Relaxed structures from a DFT study of these cases:
- an O vacancy with 2 N in place of 2 O beside it near the interface of amorphous HfO2 on amorphous InGa3Zn2O8
- an O vacancy near the interface of amorphous HfO2 on amorphous InGa3Zn2O8

They can include metastable forms and reference structures, such as a clean host or a free molecule. Learned potentials proposed many of the starting structures, and made any amorphous part.

A periodic cell (Ga30Hf40In10N2O157Zn20, charge +1, net moment 1 μB), relaxed in r2SCAN:
259
Lattice="11 0 0 0 11 0 0 0 25.96" pbc="T T T"
O 6.322 8.352 -0.002
Ga 0.878 4.806 0.237
O 0.633 1.303 0.339
Ga 1.822 9.319 0.539
O 4.513 5.721 0.742
O 4.264 10.992 0.658
O 0.59 7.978 0.787
O 3.473 8.452 0.908
Zn 4.756 1.889 0.991
O 10.277 5.793 0.962
In 9.678 2.469 1.051
O 7.672 9.947 1.339
Zn 7.263 0.85 1.72
O 1.84 5.504 1.705
O 7.168 5.864 1.712
Zn 7.07 7.96 1.796
In 9.772 9.817 1.806
O 1.024 10.345 1.893
Ga 1.383 1.306 2.082
O 6.196 2.639 2.135
Zn 5.69 4.589 2.087
Ga 4.493 9.786 2.099
O 3.142 2.038 2.172
O 0.57 3.064 2.311
Ga 0.496 6.764 2.278
O 9.039 7.766 2.311
O 9.324 0.874 2.404
Ga 8.87 5.611 2.55
In 3.456 6.797 2.457
O 8.868 3.724 2.558
Zn 2.643 3.849 2.7
O 5.229 8.093 2.87
O 5.739 0.078 2.968
O 1.683 7.864 3.163
O 4.228 4.946 3.387
O 3.318 10.18 3.469
Zn 7.502 2.892 3.632
O 10.558 5.809 3.571
Zn 4.017 1.027 3.714
Ga 1.47 9.682 3.688
Ga 0.148 4.077 3.831
O 10.274 9.662 3.938
O 1.13 0.789 3.983
O 8.12 6.075 4.297
In 10.03 0.836 4.413
O 1.869 4.301 4.543
In 9.035 7.97 4.466
Ga 6.706 10.685 4.466
Ga 5.447 7.909 4.729
O 7.086 8.93 4.7
O 7.95 1.068 4.829
O 3.456 6.982 4.878
O 10.235 2.99 4.991
O 6.574 3.585 5.136
Ga 3.412 5.134 5.127
O 3.617 1.988 5.281
Ga 7.186 5.224 5.599
O 1.603 9.416 5.558
O 5.857 6.473 5.763
O 5.796 0.346 5.928
In 1.812 1.245 5.955
Ga 2.763 8.149 6.101
Zn 4.971 2.981 6.175
O 4.563 8.783 6.343
O 10.749 0.32 6.401
O 9.73 7.926 6.415
Ga 7.372 1.327 6.649
Zn 0.002 9.326 6.65
Ga 10.379 3.504 6.749
O 3.983 4.624 6.801
Ga 4.642 10.505 7.057
O 0.897 2.586 7.303
O 7.915 5.248 7.318
O 10.492 5.232 7.271
O 2.927 0.076 7.416
O 8.964 2.441 7.424
Zn 5.58 7.263 7.464
O 6.238 2.436 7.587
Ga 9.003 6.741 7.623
O 8.176 10.904 7.621
O 2.014 7.627 7.71
Ga 9.848 0.752 7.946
Zn 0.92 6.067 8.034
O 7.342 7.795 8.11
O 0.299 9.856 8.6
O 5.629 10.55 8.612
Ga 4.207 4.77 8.693
Ga 7.248 9.543 8.66
Zn 1.974 2.671 8.8
In 7.642 3.649 8.787
Ga 2.063 10.418 8.943
O 3.827 2.97 9.04
O 4.462 6.784 8.961
Zn 5.314 1.596 9.11
O 10.074 7.081 9.202
O 5.96 4.748 9.444
O 2.289 5.586 9.429
Ga 2.755 7.532 9.5
O 9.855 1.164 9.721
O 3.354 9.32 9.696
O 1.839 0.894 9.937
Ga 10.576 8.819 9.967
O 8.62 9.705 9.975
O 7.146 1.965 10.118
In 6.179 6.622 10.343
Ga 8.298 0.589 10.505
O 8.81 4.251 10.464
O 6.232 8.855 10.466
O 1.386 3.225 10.619
Ga 9.48 5.958 10.673
O 1.248 8.002 10.692
Ga 4.777 10.004 10.757
O 4.755 0.877 10.873
Zn 0.29 1.571 10.928
Ga 1.553 4.978 11.043
O 8.093 7.037 11.106
In 3.055 2.014 11.371
O 10.941 5.565 11.634
Ga 7.781 8.892 11.604
Zn 5.92 2.571 11.655
O 4.277 3.616 11.778
O 10.448 9.475 11.755
O 5.095 6.534 12.077
O 7.763 10.9 12.141
In 8.881 3.229 12.393
O 2.331 5.811 12.497
Ga 0.739 8.334 12.521
O 10.291 1.574 12.55
O 4.619 9.66 12.557
Ga 4.063 5.176 12.735
O 2.183 0.873 12.867
Zn 9.731 10.753 12.985
N 7.025 2.6 13.198
Zn 5.453 8.052 13.255
O 7.403 8.43 13.326
O 1.108 3.609 13.38
O 10.541 7.321 13.503
Zn 3.098 10.245 13.486
O 9.547 4.585 13.744
Hf 0.482 5.468 13.778
O 1.701 8.921 13.937
Hf 7.001 0.612 14.119
Hf 1.051 1.871 14.22
Zn 8.854 7.641 14.327
N 4.657 4.815 14.488
O 8.735 10.656 14.622
O 5.191 1.598 14.919
Hf 6.17 3.403 15.092
O 4.934 7.568 15.052
O 10.304 2.396 15.208
O 1.985 5.688 15.307
O 0.37 0.075 15.365
O 6.047 10.268 15.401
O 3.186 10.415 15.436
O 7.773 1.882 15.594
O 2.321 2.38 15.643
O 7.422 4.886 15.627
O 10.426 5.794 15.665
Hf 9.374 4.112 15.77
Hf 3.924 6.151 15.984
Hf 1.469 9.494 16.026
Hf 9.517 0.794 16.117
O 8.064 7.784 16.093
Hf 4.572 0.421 16.42
Hf 6.224 8.58 16.471
O 0.021 8.09 16.745
O 2.663 7.632 16.76
Hf 0.863 6.232 17.015
O 5.496 3.799 17.06
O 0.221 3.9 17.105
Hf 2.015 3.02 17.423
O 5.374 6.821 17.424
O 9.869 10.316 17.548
O 6.068 1.009 17.728
O 8.636 4.214 17.68
O 4.863 9.594 17.745
Hf 6.978 5.371 17.782
Hf 9.171 8.37 17.782
O 3.601 1.724 17.916
O 9.527 1.798 17.932
O 2.508 5.005 17.916
O 2.223 10.051 17.869
O 7.384 9.395 18.044
O 1.071 1.654 18.599
Hf 3.543 8.198 18.554
O 8.238 6.712 18.674
Hf 5.377 2.689 18.843
O 10.873 5.72 18.841
Hf 10.182 3.557 18.893
O 1.643 7.574 19.13
Hf 10.149 0.38 19.239
Hf 6.54 10.865 19.345
Hf 2.688 0.407 19.381
O 6.208 4.591 19.447
O 10.12 8.341 19.6
O 3.885 6.517 19.73
O 7.019 1.986 19.861
Hf 1.841 5.653 19.938
O 4.702 0.866 20.041
O 0.929 3.823 20.186
O 8.955 4.436 20.238
O 3.321 9.474 20.166
O 0.81 10.694 20.198
O 8.454 10.736 20.164
O 4.215 3.391 20.402
Hf 9.486 6.414 20.43
O 9.951 2.038 20.49
Hf 0.887 8.73 20.662
O 6.197 9.684 21.026
O 2.401 1.541 21.154
Hf 4.773 5.271 21.185
Hf 7.667 3.238 21.294
O 0.414 6.678 21.31
O 8.107 7.625 21.331
Hf 0.623 2.294 21.547
O 2.691 5.545 21.754
Hf 4.405 8.985 21.935
Hf 8.171 9.561 21.866
Hf 4.253 1.959 22.003
O 6.658 4.859 21.988
O 10.318 9.421 21.995
O 5.333 7.121 22.062
O 2.312 8.363 22.174
O 9.143 5.631 22.433
O 6.255 2.105 22.5
O 4.246 10.92 22.542
O 4.269 3.939 22.887
O 8.704 2.803 22.975
Hf 7.273 6.62 22.951
O 0.497 3.499 23.106
Hf 1.645 6.686 23.114
O 0.454 0.924 23.22
O 7.283 8.64 23.534
O 8.723 10.722 23.526
Hf 10.724 10.135 23.813
Hf 9.647 4.379 23.913
O 3.186 1.694 24.022
O 0.335 8.155 23.977
O 4.299 8.89 24.043
Hf 7.11 2.158 24.407
O 3.144 6.321 24.403
O 0.335 5.754 24.543
O 5.831 5.904 24.489
Hf 3.925 10.838 24.566
O 6.071 0.266 24.674
Hf 1.283 2.18 24.657
O 8.539 6.418 24.709
Hf 4.162 4.444 24.779
O 1.901 10.243 24.923
O 8.074 3.834 25.16
Hf 7.513 9.948 25.174
O 5.436 2.966 25.39
Hf 10.204 7.315 25.415
Hf 4.673 7.408 25.377
O 10.7 3.467 25.513
O 2.35 3.804 25.489
O 9.631 9.379 25.549
Zn 7.223 5.413 25.834
O 8.194 1.201 25.875

A periodic cell (Ga30Hf40In10N2O157Zn20, charge -2), relaxed in r2SCAN:
259
Lattice="11 0 0 0 11 0 0 0 25.96" pbc="T T T"
O 6.223 8.431 0.027
Ga 0.843 4.839 0.173
O 0.625 1.337 0.394
Ga 1.784 9.366 0.559
O 4.265 10.992 0.665
O 4.483 5.744 0.752
O 0.464 8.097 0.836
O 10.247 5.83 0.93
O 3.412 8.46 0.923
Zn 4.767 1.887 0.997
In 9.734 2.45 1.099
O 7.692 9.98 1.3
Zn 7.282 0.867 1.694
O 1.804 5.525 1.652
O 7.153 5.86 1.694
Zn 7.059 7.98 1.778
In 9.78 9.816 1.807
O 1.039 10.381 1.944
Ga 1.395 1.304 2.146
O 6.222 2.619 2.131
Zn 5.701 4.571 2.103
Ga 4.49 9.777 2.095
O 3.149 2.037 2.179
Ga 0.482 6.78 2.255
O 9 7.787 2.319
O 0.572 3.051 2.376
O 9.336 0.865 2.463
Ga 8.862 5.62 2.527
In 3.444 6.774 2.481
O 8.877 3.731 2.553
Zn 2.605 3.852 2.683
O 5.218 8.084 2.86
O 5.754 0.065 2.966
O 1.681 7.861 3.145
O 4.212 4.903 3.364
O 10.56 5.811 3.545
O 3.33 10.171 3.476
Zn 7.551 2.847 3.641
Zn 4.031 1.011 3.726
Ga 1.486 9.67 3.733
Ga 0.132 4.082 3.888
O 10.299 9.649 3.952
O 1.166 0.779 4.065
O 8.132 6.074 4.263
In 10.076 0.798 4.509
O 1.869 4.294 4.532
In 9.054 7.959 4.479
Ga 6.734 10.667 4.453
Ga 5.45 7.892 4.72
O 7.099 8.902 4.663
O 8 1.006 4.903
O 3.452 6.91 4.853
O 10.218 2.972 5.029
O 6.536 3.6 5.037
Ga 3.434 5.06 5.149
O 3.649 2.006 5.261
Ga 7.203 5.195 5.548
O 1.616 9.33 5.581
O 5.883 6.446 5.725
O 5.845 0.259 5.942
In 1.879 1.276 6.045
Ga 2.754 8.035 6.122
Zn 5.035 2.931 6.18
O 4.564 8.705 6.31
O 9.749 7.919 6.422
O 10.815 0.332 6.532
Zn 0.032 9.319 6.707
Ga 7.453 1.125 6.76
Ga 10.393 3.426 6.811
O 4.017 4.552 6.812
Ga 4.734 10.388 7.096
O 8.015 5.148 7.207
O 10.589 5.194 7.176
O 0.998 2.659 7.347
O 3.029 0.039 7.388
Zn 5.649 7.218 7.438
O 6.301 2.337 7.529
O 9.059 2.3 7.537
Ga 9.141 6.611 7.58
O 2.006 7.463 7.69
O 8.325 10.743 7.722
Ga 9.92 0.637 8.202
O 7.431 7.637 8.164
Zn 0.925 5.879 8.271
O 0.402 9.867 8.646
O 5.802 10.386 8.562
In 7.681 3.618 8.725
Ga 4.154 4.704 8.755
Ga 7.464 9.404 8.812
O 4.498 6.72 8.88
Ga 2.201 10.402 8.921
Zn 5.454 1.543 9.129
Zn 1.704 2.736 9.067
O 3.728 2.887 9.081
O 10.249 6.934 9.145
O 5.98 4.716 9.318
Ga 2.821 7.42 9.437
O 2.343 5.479 9.582
O 3.444 9.209 9.553
O 1.927 0.831 9.993
O 9.885 1.012 10.025
Ga 10.725 8.728 9.997
O 7.101 2.08 10.058
O 8.952 9.318 10.074
O 9.059 4.189 10.209
In 6.339 6.602 10.182
O 6.426 8.812 10.428
Ga 9.6 5.882 10.603
O 1.33 7.874 10.596
Ga 4.875 9.866 10.65
O 4.797 0.681 10.697
O 1.111 3.183 10.826
Ga 8.256 1.035 11.025
O 8.191 6.87 11.131
Zn 0.452 0.551 11.167
In 3.363 2.062 11.157
Ga 1.883 4.839 11.492
O 3.591 4.074 11.627
Ga 7.939 8.827 11.645
O 10.953 5.37 11.732
O 0.099 9.659 11.834
Zn 6.92 3.382 11.944
O 5.151 6.568 11.856
In 10.173 3.185 12.004
O 7.71 10.673 12.162
O 4.515 9.331 12.356
N 8.313 2.195 12.533
Ga 5.082 4.825 12.492
Ga 1.155 8.101 12.499
O 2.072 6.381 12.801
O 0.132 1.351 12.928
O 2.983 1.053 12.955
Zn 5.663 7.95 13.151
O 7.561 8.24 13.33
O 1.354 3.848 13.367
Zn 10.391 10.451 13.446
O 10.61 7.497 13.469
Zn 3.478 10.229 13.595
O 9.71 4.236 13.86
Hf 0.208 5.577 13.885
Hf 7.512 0.924 14.033
O 2.172 8.64 14.034
Hf 1.741 2.095 14.065
N 4.415 5.22 14.243
Zn 8.956 7.644 14.48
Hf 3.241 6.813 14.614
O 5.808 2.025 14.715
O 8.923 10.696 14.709
O 4.919 7.983 14.958
O 0.404 10.528 15.119
O 1.652 5.692 15.345
O 6.129 10.58 15.298
O 8.615 2.132 15.382
Hf 5.292 3.893 15.356
O 3.313 2.658 15.535
O 3.219 10.678 15.481
O 7.096 4.869 15.724
O 10.043 5.945 15.679
O 0.724 1.943 15.806
Hf 8.987 4.133 15.787
Hf 4.713 0.839 16.111
Hf 10.03 0.793 16.093
O 7.998 7.884 16.118
Hf 1.636 9.361 16.107
Hf 6.181 8.806 16.37
O 2.773 7.602 16.604
O 0.033 8.064 16.774
O 10.965 4 17
Hf 0.667 6.139 17.056
Hf 1.908 2.935 17.19
O 5.175 4.088 17.33
O 10.019 10.34 17.523
O 6.01 1.225 17.63
O 5.527 7.175 17.604
Hf 9.141 8.435 17.743
O 8.448 4.248 17.779
O 4.908 9.744 17.814
O 3.518 1.756 17.885
O 9.597 1.787 17.891
Hf 6.803 5.538 17.888
O 7.46 9.599 17.943
O 2.158 10.02 17.891
O 2.168 4.788 18.018
Hf 3.711 8.042 18.402
O 1.101 1.77 18.639
O 8.229 6.794 18.708
Hf 5.252 2.752 18.895
Hf 10.095 3.6 18.876
O 10.767 5.715 18.906
O 1.699 7.479 19.026
Hf 6.431 10.888 19.197
Hf 2.687 0.423 19.302
Hf 10.079 0.373 19.259
O 6.21 4.623 19.6
O 10.142 8.382 19.56
O 3.879 6.368 19.654
O 6.932 2.026 19.835
Hf 1.805 5.588 19.915
O 4.638 0.896 20
O 3.308 9.377 20.089
O 8.362 10.765 20.113
O 0.788 10.727 20.175
O 0.765 3.874 20.343
O 8.937 4.484 20.331
O 9.894 2.034 20.453
O 4.139 3.417 20.472
Hf 9.464 6.476 20.451
Hf 0.974 8.725 20.501
O 6.133 9.714 20.907
O 2.381 1.513 21.157
Hf 7.555 3.305 21.241
Hf 4.732 5.304 21.225
O 0.404 6.754 21.284
O 8.053 7.668 21.34
Hf 0.589 2.246 21.496
O 2.666 5.595 21.76
Hf 8.087 9.617 21.802
Hf 4.377 9.034 21.865
O 10.243 9.454 21.934
Hf 4.191 1.984 22.034
O 5.274 7.17 22.023
O 6.619 4.912 22.083
O 2.276 8.432 22.15
O 6.199 2.147 22.51
O 4.261 10.944 22.545
O 9.126 5.749 22.551
O 8.673 2.795 22.889
O 4.212 3.959 22.935
Hf 7.221 6.694 22.982
O 0.497 3.435 23.109
Hf 1.619 6.76 23.077
O 0.416 0.916 23.234
O 7.098 8.749 23.46
O 8.648 10.752 23.484
Hf 10.642 10.141 23.732
Hf 9.685 4.302 23.799
O 3.166 1.691 24.028
O 0.324 8.2 23.972
O 4.231 8.903 24.029
Hf 7.094 2.225 24.389
O 3.071 6.348 24.427
O 0.283 5.778 24.5
O 5.762 5.973 24.492
Hf 3.921 10.839 24.572
O 6.068 0.327 24.709
Hf 1.266 2.147 24.668
Hf 4.124 4.484 24.813
O 8.37 6.771 24.799
O 8.031 3.982 24.992
O 1.907 10.305 24.961
Hf 7.477 9.948 25.133
O 5.422 3.015 25.412
Hf 10.166 7.35 25.386
Hf 4.598 7.452 25.382
O 10.659 3.48 25.504
O 2.312 3.804 25.481
O 9.592 9.435 25.496
Zn 7.21 5.5 25.798
O 8.211 1.335 25.876

A periodic cell (Ga30Hf40In10N2O157Zn20, charge -1, net moment 1 μB), relaxed in r2SCAN:
259
Lattice="11 0 0 0 11 0 0 0 25.96" pbc="T T T"
O 6.223 8.447 0.027
Ga 0.852 4.846 0.173
O 0.629 1.337 0.39
Ga 1.787 9.373 0.552
O 4.258 10.995 0.663
O 4.488 5.748 0.755
O 0.463 8.107 0.843
O 10.255 5.837 0.929
O 3.41 8.463 0.921
Zn 4.772 1.887 0.991
In 9.745 2.447 1.093
O 7.706 9.978 1.3
Zn 7.289 0.865 1.686
O 1.808 5.524 1.659
O 7.16 5.862 1.696
Zn 7.068 7.981 1.768
In 9.792 9.812 1.806
O 1.05 10.383 1.947
Ga 1.405 1.301 2.14
O 6.228 2.619 2.128
Zn 5.702 4.572 2.092
Ga 4.487 9.772 2.086
O 3.158 2.034 2.18
Ga 0.489 6.785 2.256
O 9.007 7.785 2.321
O 0.589 3.046 2.376
O 9.347 0.864 2.462
O 8.897 3.734 2.548
Ga 8.876 5.623 2.516
In 3.447 6.766 2.479
Zn 2.615 3.847 2.693
O 5.217 8.08 2.852
O 5.759 0.06 2.951
O 1.69 7.861 3.15
O 4.221 4.894 3.373
O 10.572 5.812 3.547
O 3.343 10.161 3.487
Zn 7.562 2.852 3.62
Zn 4.044 1.006 3.711
Ga 1.498 9.667 3.735
Ga 0.143 4.082 3.877
O 10.303 9.644 3.964
O 1.173 0.766 4.069
O 8.153 6.068 4.262
Ga 6.742 10.654 4.43
In 10.082 0.795 4.502
In 9.057 7.956 4.478
O 1.875 4.282 4.553
Ga 5.445 7.893 4.704
O 7.099 8.892 4.664
O 8.006 0.987 4.9
O 3.445 6.893 4.858
O 10.229 2.968 5.018
O 6.559 3.588 5.035
Ga 3.445 5.048 5.163
O 3.659 1.988 5.255
Ga 7.196 5.199 5.52
O 1.61 9.317 5.591
O 5.878 6.444 5.705
O 5.847 0.234 5.926
In 1.893 1.254 6.035
Zn 5.043 2.923 6.146
Ga 2.74 8.012 6.119
O 4.557 8.684 6.315
O 9.731 7.908 6.438
O 10.814 0.334 6.544
Ga 7.44 1.091 6.74
Zn 0.009 9.323 6.692
Ga 10.433 3.401 6.792
O 4.058 4.543 6.835
Ga 4.729 10.373 7.077
O 7.954 5.184 7.215
O 10.552 5.157 7.244
O 1.04 2.661 7.33
O 3.03 0.021 7.39
Zn 5.63 7.219 7.412
O 6.297 2.323 7.5
O 9.081 2.304 7.529
Ga 9.135 6.602 7.595
O 2.03 7.412 7.699
O 8.322 10.74 7.728
Ga 9.914 0.635 8.207
O 7.399 7.628 8.209
Zn 0.924 5.859 8.291
In 7.683 3.603 8.62
O 0.404 9.829 8.64
O 5.791 10.388 8.552
Ga 4.178 4.66 8.791
Ga 7.457 9.416 8.827
O 4.538 6.656 8.89
Ga 2.199 10.351 8.907
Zn 5.454 1.495 9.108
Zn 1.721 2.687 9.056
O 3.749 2.843 9.09
O 10.229 6.901 9.174
Ga 2.84 7.382 9.441
O 6.004 4.619 9.522
O 3.462 9.17 9.545
O 2.36 5.451 9.605
O 1.936 0.779 9.988
O 9.903 1.019 10.033
O 7.147 2.026 9.956
Ga 10.724 8.71 9.999
In 6.388 6.633 10.142
O 8.956 9.318 10.071
O 8.831 4.221 10.319
O 6.438 8.843 10.457
Ga 9.573 5.872 10.642
O 1.333 7.852 10.591
O 4.843 0.671 10.73
Ga 4.864 9.854 10.664
O 1.142 3.139 10.818
Ga 8.266 1.038 11.021
Zn 0.463 0.523 11.178
In 3.353 2.005 11.151
O 8.197 6.898 11.172
Zn 7.067 3.517 11.494
Ga 1.882 4.793 11.492
O 3.629 4.028 11.613
O 10.935 5.289 11.717
Ga 7.967 8.84 11.667
O 5.225 6.582 11.848
O 0.09 9.638 11.839
In 10.172 3.148 12.063
O 7.792 10.69 12.185
O 4.486 9.298 12.359
N 8.207 2.272 12.496
Ga 4.969 4.909 12.507
Ga 1.148 8.076 12.491
O 2.082 6.344 12.784
O 2.944 1.016 12.941
O 0.092 1.341 12.929
Zn 5.691 7.981 13.17
O 1.374 3.816 13.355
O 10.6 7.447 13.427
O 7.583 8.263 13.36
Zn 10.333 10.431 13.439
Zn 3.458 10.206 13.602
O 9.735 4.2 13.888
Hf 0.218 5.549 13.886
Hf 7.475 0.969 14.04
O 2.151 8.606 14.036
Hf 1.742 2.064 14.089
N 4.423 5.212 14.258
Zn 8.964 7.596 14.505
Hf 3.228 6.829 14.632
O 5.773 2.033 14.744
O 8.883 10.728 14.712
O 4.911 7.978 14.956
O 0.368 10.522 15.101
O 1.648 5.686 15.346
O 6.113 10.584 15.26
O 8.583 2.149 15.374
Hf 5.257 3.871 15.412
O 3.276 2.665 15.545
O 3.161 10.696 15.462
O 7.068 4.853 15.733
O 10.026 5.953 15.655
O 0.698 1.942 15.812
Hf 8.968 4.138 15.806
Hf 10.003 0.798 16.088
O 7.993 7.878 16.137
Hf 1.596 9.369 16.119
Hf 4.702 0.775 16.154
Hf 6.183 8.818 16.364
O 2.753 7.616 16.593
O 0.006 8.063 16.775
O 10.945 4.015 16.998
Hf 0.647 6.139 17.059
Hf 1.886 2.937 17.201
O 5.131 4.131 17.361
O 10.016 10.353 17.522
O 6.016 1.262 17.631
O 5.516 7.224 17.616
O 4.867 9.822 17.703
O 8.433 4.278 17.788
Hf 9.123 8.454 17.763
O 3.503 1.769 17.899
O 9.58 1.81 17.882
Hf 6.792 5.568 17.905
O 7.437 9.623 17.94
O 2.141 10.023 17.894
O 2.15 4.798 18.012
Hf 3.692 8.076 18.398
O 1.076 1.757 18.64
O 8.211 6.815 18.725
Hf 5.244 2.771 18.906
Hf 10.082 3.619 18.887
O 10.754 5.731 18.905
O 1.694 7.498 19.024
Hf 10.106 0.406 19.249
Hf 6.461 10.942 19.216
Hf 2.695 0.428 19.314
O 6.207 4.645 19.605
O 3.872 6.39 19.646
O 10.134 8.389 19.566
O 6.938 2.046 19.84
Hf 1.807 5.607 19.914
O 4.652 0.912 19.998
O 3.347 9.4 20.068
O 8.387 10.786 20.109
O 0.797 10.735 20.185
O 0.767 3.886 20.33
O 8.932 4.499 20.339
O 9.898 2.054 20.454
O 4.14 3.433 20.48
Hf 9.461 6.487 20.466
Hf 0.956 8.735 20.509
O 6.151 9.739 20.898
O 2.389 1.528 21.149
Hf 4.732 5.324 21.226
Hf 7.555 3.32 21.259
O 0.405 6.76 21.286
O 8.057 7.682 21.347
Hf 0.596 2.262 21.496
O 2.669 5.605 21.756
Hf 8.101 9.632 21.802
Hf 4.392 9.049 21.861
O 10.257 9.455 21.938
Hf 4.194 2.002 22.046
O 5.28 7.186 22.02
O 6.619 4.928 22.087
O 2.29 8.44 22.129
O 6.202 2.16 22.515
O 4.269 10.956 22.542
O 9.126 5.76 22.559
O 8.678 2.804 22.894
O 4.217 3.975 22.938
Hf 7.223 6.71 22.989
O 0.504 3.448 23.107
Hf 1.63 6.772 23.078
O 0.424 0.929 23.228
O 7.099 8.768 23.456
O 8.661 10.761 23.482
Hf 10.657 10.151 23.736
Hf 9.693 4.311 23.804
O 3.172 1.701 24.025
O 0.343 8.21 23.975
O 4.233 8.911 24.024
Hf 7.099 2.235 24.396
O 3.076 6.356 24.428
O 0.291 5.786 24.499
O 5.767 5.986 24.496
Hf 3.926 10.845 24.569
O 6.073 0.336 24.715
Hf 1.272 2.155 24.667
Hf 4.13 4.493 24.818
O 8.373 6.792 24.806
O 8.041 3.99 24.998
O 1.906 10.314 24.954
Hf 7.488 9.958 25.131
O 5.428 3.024 25.415
Hf 10.175 7.358 25.384
Hf 4.601 7.463 25.381
O 10.669 3.485 25.504
O 2.32 3.809 25.482
O 9.604 9.444 25.492
Zn 7.218 5.51 25.798
O 8.219 1.336 25.875
